Relaxed structures from a DFT study of the aqueous equilibrium [Ru(H2O)6]³⁺ + I⁻ ⇌ [RuI(H2O)5]²⁺ + H2O

They can include metastable forms and fragments. Learned potentials proposed many of the starting structures.

A dissolved species (10 H, 1 I, 5 O and 1 Ru atoms, charge +2, doublet), relaxed in B3LYP-D4 in a continuum of water:
17
pbc="F F F"
Ru 0.267 0.111 0.112
I 2.364 1.717 0.365
O -1.393 -1.184 -0.08
O 0.909 -1.169 1.569
O -0.777 1.181 1.586
O 1.289 -1.072 -1.29
O -0.585 1.233 -1.368
H -1.463 -1.662 -0.925
H -2.264 -0.778 0.08
H 0.944 -0.85 2.488
H 1.706 -1.705 1.407
H -1.62 0.762 1.836
H -1.005 2.096 1.344
H 0.707 -1.473 -1.961
H 1.994 -0.623 -1.79
H -0.936 2.114 -1.144
H -0.136 1.302 -2.229

A dissolved species (10 H, 1 I, 5 O and 1 Ru atoms, charge +2, doublet), relaxed in B3LYP-D4 in a continuum of water:
17
pbc="F F F"
Ru -0.044 -0.253 -0.144
I -1.394 -2.313 -1.134
O 1.767 -0.943 -0.79
O -0.23 0.792 -1.955
O 0.284 -1.263 1.666
O 1.036 1.381 0.649
O -1.72 0.639 0.61
H -0.137 -2.138 1.743
H 2.122 -1.769 -0.415
H -2.232 0.18 1.3
H 1.066 1.436 1.621
H 0.261 1.633 -1.964
H 0.765 2.26 0.329
H -1.141 1.022 -2.213
H -0.005 -0.764 2.451
H -2.353 1.043 -0.01
H 1.954 -0.943 -1.746

A dissolved species (10 H, 1 I, 5 O and 1 Ru atoms, charge +2, doublet), relaxed in B3LYP-D4 in a continuum of water:
17
pbc="F F F"
Ru -0.144 0.116 0.292
I -1.588 0.966 2.357
O 1.036 -0.526 -1.339
O 0.223 -1.726 1.226
O 1.572 0.915 1.071
O -1.747 -0.729 -0.651
O -0.465 1.926 -0.716
H 1.108 -1.49 -1.462
H 0.784 -0.157 -2.205
H 0.439 -1.681 2.174
H 0.952 -2.229 0.818
H 2.365 0.351 1.029
H 1.824 1.798 0.745
H -2.527 -0.181 -0.85
H -2.064 -1.59 -0.324
H -0.489 1.832 -1.685
H -1.279 2.405 -0.479

A dissolved species (10 H, 1 I, 5 O and 1 Ru atoms, charge +2, doublet), relaxed in B3LYP-D4 in a continuum of water:
17
pbc="F F F"
Ru 0.09 0.029 -0.289
I 1.748 0.361 -2.336
O 1.588 0.119 1.095
O -1.239 -0.24 1.331
O -1.568 -0.106 -1.473
O -0.233 2.101 -0.173
O 0.282 -2.056 -0.414
H 1.074 -2.381 -0.879
H -1.646 -0.852 -2.095
H -1.291 0.495 1.967
H 2.281 -0.565 1.082
H 0.543 2.626 0.089
H 0.291 -2.499 0.455
H -1.889 0.695 -1.923
H -0.938 2.347 0.452
H -1.112 -1.052 1.854
H 2.021 0.977 1.258

A dissolved species (10 H, 1 I, 5 O and 1 Ru atoms, charge +2, doublet), relaxed in B3LYP-D4 in a continuum of water:
17
pbc="F F F"
Ru -0.154 -0.223 -0.01
I -1.625 -2.407 0.336
O 0.261 -0.037 1.981
O 1.008 1.518 -0.295
O 1.57 -1.375 -0.333
O -0.422 -0.187 -2.033
O -1.825 1.01 0.304
H -0.465 0.195 2.588
H 2.394 -0.927 -0.072
H -0.011 -0.885 -2.574
H 1.948 1.444 -0.054
H -1.763 1.871 -0.148
H 1.591 -2.24 0.114
H -2.685 0.638 0.039
H -1.306 -0.004 -2.398
H 0.674 2.323 0.139
H 0.809 -0.715 2.416

A dissolved species (10 H, 1 I, 5 O and 1 Ru atoms, charge +2, doublet), relaxed in B3LYP-D4 in a continuum of water:
17
pbc="F F F"
Ru 0.123 -0.054 0.346
I 0.139 -0.608 2.945
O 0.158 -2.102 -0.095
O -1.917 -0.024 0.24
O 0.133 0.374 -1.724
O 2.166 -0.069 0.248
O 0.191 2.006 0.721
H -0.329 -2.336 -0.906
H -2.427 -0.774 0.594
H -0.344 1.182 -1.984
H 2.585 -0.913 0
H -0.59 2.368 1.177
H -0.192 -2.689 0.6
H 2.577 0.632 -0.29
H -0.2 -0.34 -2.297
H -2.372 0.796 0.505
H 0.299 2.549 -0.081

A dissolved species (10 H, 1 I, 5 O and 1 Ru atoms, charge +2, doublet), relaxed in B3LYP-D4 in a continuum of water:
17
pbc="F F F"
Ru -0.194 0.13 0.248
I -1.481 1.434 2.171
O -1.65 -1.301 0.137
O 1.356 1.458 0.197
O -1.227 1.215 -1.22
O 0.802 -0.932 -1.281
O 0.886 -1.007 1.642
H 0.919 -0.447 -2.118
H -1.511 2.11 -0.963
H 1.179 2.398 0.015
H -2.288 -1.22 -0.595
H 0.433 -1.177 2.487
H 1.144 -1.883 1.304
H 1.677 -1.289 -1.044
H -0.722 1.327 -2.046
H 2.02 1.412 0.909
H -1.343 -2.226 0.157

A dissolved species with 12 outer waters (34 H, 1 I, 17 O and 1 Ru atoms, charge +2, doublet), relaxed in B3LYP-D4 in a continuum of water:
53
pbc="F F F"
Ru -0.057 -1.124 -0.551
I -1.42 -3.006 -1.917
O 1.742 -1.961 -0.999
O 0.129 0.031 -2.293
O -0.104 -2.256 1.228
O 0.99 0.347 0.542
O -1.735 -0.151 0.007
H -0.898 -2.835 1.35
H 2.299 -2.269 -0.222
H -2.47 -0.592 0.522
H 0.608 0.422 1.458
H 0.485 0.926 -2.053
H 0.97 1.225 0.06
H -0.734 0.191 -2.769
H -0.092 -1.634 1.999
H -2.052 0.679 -0.446
H 2.323 -1.38 -1.579
O 3.198 -0.44 -2.604
H 2.532 -0.168 -3.255
H 3.462 0.399 -2.154
O -3.552 -1.34 1.496
H -4.476 -1.37 1.202
H -3.247 -2.277 1.56
O 3.714 0.194 1.077
H 3.898 0.606 1.935
H 2.737 0.246 0.966
O -2.192 0.6 -3.473
H -2.782 -0.17 -3.471
H -2.499 1.164 -2.725
O 3.362 -2.566 1
H 3.622 -1.63 1.168
H 2.886 -2.843 1.798
O -2.584 2.072 -1.187
H -1.989 2.86 -1.161
H -3.455 2.384 -0.897
O 1.112 2.275 -1.191
H 2.072 2.456 -1.267
H 0.595 3.11 -1.2
O -0.026 -0.147 2.937
H -0.96 0.076 3.203
H 0.511 -0.1 3.742
O 3.842 1.831 -1.168
H 4.671 2.303 -1.338
H 3.965 1.36 -0.31
O -2.613 0.28 3.536
H -2.916 1.185 3.363
H -3.05 -0.273 2.847
O -2.331 -3.782 1.576
H -2.371 -4.355 2.358
H -2.505 -4.361 0.815
O -0.823 4.211 -1.173
H -0.879 4.798 -0.401
H -0.913 4.798 -1.941
